Relaxed structures: Fm-3m Au(100) on R-3m KNdTe2(10-11)

9 cells of Au(100) on 2 of KNdTe2(10-11), with [011] along [01-1-1]; the film is strained by +2.5% and −3.1% in the plane and +0.5% along its normal. The learned potential PET-MAD placed the film on the substrate, for up to three pairs of terminations. DFT then relaxed up to 6 Å on each side of the interface, with the rest of the substrate held and the rest of the film rigid, and the same atoms of each slab alone.

The interface (Au54K12Nd12Te24), relaxed in r2SCAN+rVV10:
102
Lattice="-2.2978 8.223 0 -9.1912 0 0 0 0 50.4" pbc="T T F"
K -6.917 4.517 7.612
Te -4.617 6.844 8.391
Te -9.173 6.899 8.362
Nd -9.213 0.296 9.613
Nd -4.58 0.348 9.668
Te -2.284 2.413 10.539
Te -6.915 2.466 10.484
K -9.227 4.95 11.397
K -4.563 4.934 11.407
Te -6.905 7.367 12.55
Te -2.293 7.377 12.539
Nd -6.893 1.222 13.521
Nd -2.298 1.222 13.521
Te -9.191 3.185 14.545
Te -4.596 3.185 14.545
K -6.893 5.655 15.485
K -2.298 5.655 15.485
Te -9.191 8.125 16.426
Te -4.596 8.125 16.426
Nd -9.191 1.864 17.449
Nd -4.596 1.864 17.449
Te -6.893 3.827 18.472
Te -2.298 3.827 18.472
K -9.191 6.297 19.413
K -4.596 6.297 19.413
Te -9.191 0.544 20.353
Te -4.596 0.544 20.353
Nd -6.893 2.506 21.377
Nd -2.298 2.506 21.377
Te -9.191 4.469 22.4
Te -4.596 4.469 22.4
K -6.893 6.939 23.341
K -2.298 6.939 23.341
Te -6.893 1.186 24.281
Te -2.298 1.186 24.281
Nd -9.191 3.148 25.305
Nd -4.596 3.148 25.305
Te -2.284 4.925 26.518
Te -6.913 5.049 26.508
K -4.492 7.51 27.128
K -9.295 7.504 27.151
Te -4.645 1.815 28.079
Te -9.156 1.652 28.23
Nd -6.954 3.544 29.427
Nd -2.261 3.271 29.599
Te -4.442 5.51 30.014
Te -9.368 5.611 30.126
K -6.868 7.673 30.054
Au -0.658 2.136 32.222
Au -4.403 3.835 32.196
Au -3.337 1.312 32.331
Au -7.138 2.934 32.355
Au -1.573 4.852 32.378
Au -7.734 5.715 32.411
Au -4.796 6.854 32.379
Au -11.267 7.715 32.436
Au -6.254 0.338 32.529
Au -5.173 2.191 34.417
Au -2.416 3.114 34.396
Au -5.969 4.896 34.392
Au -6.704 7.605 34.374
Au -1.648 0.334 34.469
Au -8.085 1.246 34.505
Au -8.813 3.966 34.455
Au -3.179 5.806 34.462
Au -9.567 6.689 34.462
Au -6.196 0.331 36.465
Au -3.432 1.247 36.489
Au -0.661 2.164 36.503
Au -7.003 3.063 36.496
Au -4.214 3.99 36.492
Au -1.388 4.903 36.521
Au -7.769 5.808 36.498
Au -4.974 6.722 36.509
Au -2.145 7.639 36.531
Au -1.646 0.329 38.551
Au -8.029 1.243 38.551
Au -5.22 2.157 38.551
Au -2.412 3.07 38.551
Au -8.795 3.984 38.551
Au -5.986 4.898 38.551
Au -3.178 5.811 38.551
Au -9.56 6.725 38.551
Au -6.752 7.639 38.551
Au -6.246 0.32 40.631
Au -3.438 1.234 40.631
Au -0.629 2.148 40.631
Au -7.012 3.061 40.631
Au -4.204 3.975 40.631
Au -1.395 4.889 40.631
Au -7.778 5.802 40.631
Au -4.97 6.716 40.631
Au -2.161 7.63 40.631
Au -1.65 0.322 42.684
Au -8.033 1.236 42.684
Au -5.224 2.15 42.684
Au -2.416 3.063 42.684
Au -8.798 3.977 42.684
Au -5.99 4.891 42.684
Au -3.181 5.804 42.684
Au -9.564 6.718 42.684
Au -6.756 7.632 42.684

The strained slab of Fm-3m Au(100) alone (Au54), relaxed in r2SCAN+rVV10:
54
Lattice="-2.2978 8.223 0 -9.1912 0 0 0 0 24" pbc="T T F"
Au -6.235 0.342 6.923
Au -3.429 1.255 6.922
Au -0.618 2.168 6.921
Au -6.997 3.083 6.921
Au -4.187 3.996 6.921
Au -1.381 4.91 6.921
Au -7.768 5.823 6.922
Au -4.962 6.736 6.924
Au -2.151 7.65 6.922
Au -1.641 0.339 8.935
Au -8.024 1.254 8.935
Au -5.214 2.168 8.937
Au -2.404 3.08 8.936
Au -8.788 3.994 8.935
Au -5.979 4.907 8.935
Au -3.171 5.821 8.934
Au -9.556 6.736 8.936
Au -6.749 7.649 8.938
Au -6.239 0.338 10.99
Au -3.429 1.252 10.989
Au -0.62 2.165 10.989
Au -7.003 3.08 10.989
Au -4.194 3.994 10.989
Au -1.386 4.907 10.989
Au -7.769 5.82 10.989
Au -4.961 6.734 10.989
Au -2.154 7.647 10.989
Au -1.643 0.336 13.036
Au -8.026 1.25 13.036
Au -5.218 2.164 13.036
Au -2.409 3.077 13.036
Au -8.792 3.991 13.036
Au -5.984 4.904 13.036
Au -3.175 5.818 13.036
Au -9.558 6.732 13.036
Au -6.75 7.646 13.036
Au -6.243 0.327 15.116
Au -3.435 1.241 15.116
Au -0.627 2.154 15.116
Au -7.01 3.068 15.116
Au -4.201 3.982 15.116
Au -1.393 4.895 15.116
Au -7.775 5.809 15.116
Au -4.967 6.723 15.116
Au -2.159 7.636 15.116
Au -1.647 0.329 17.168
Au -8.03 1.243 17.168
Au -5.221 2.156 17.168
Au -2.413 3.07 17.168
Au -8.796 3.984 17.168
Au -5.987 4.897 17.168
Au -3.179 5.811 17.168
Au -9.562 6.725 17.168
Au -6.753 7.638 17.168
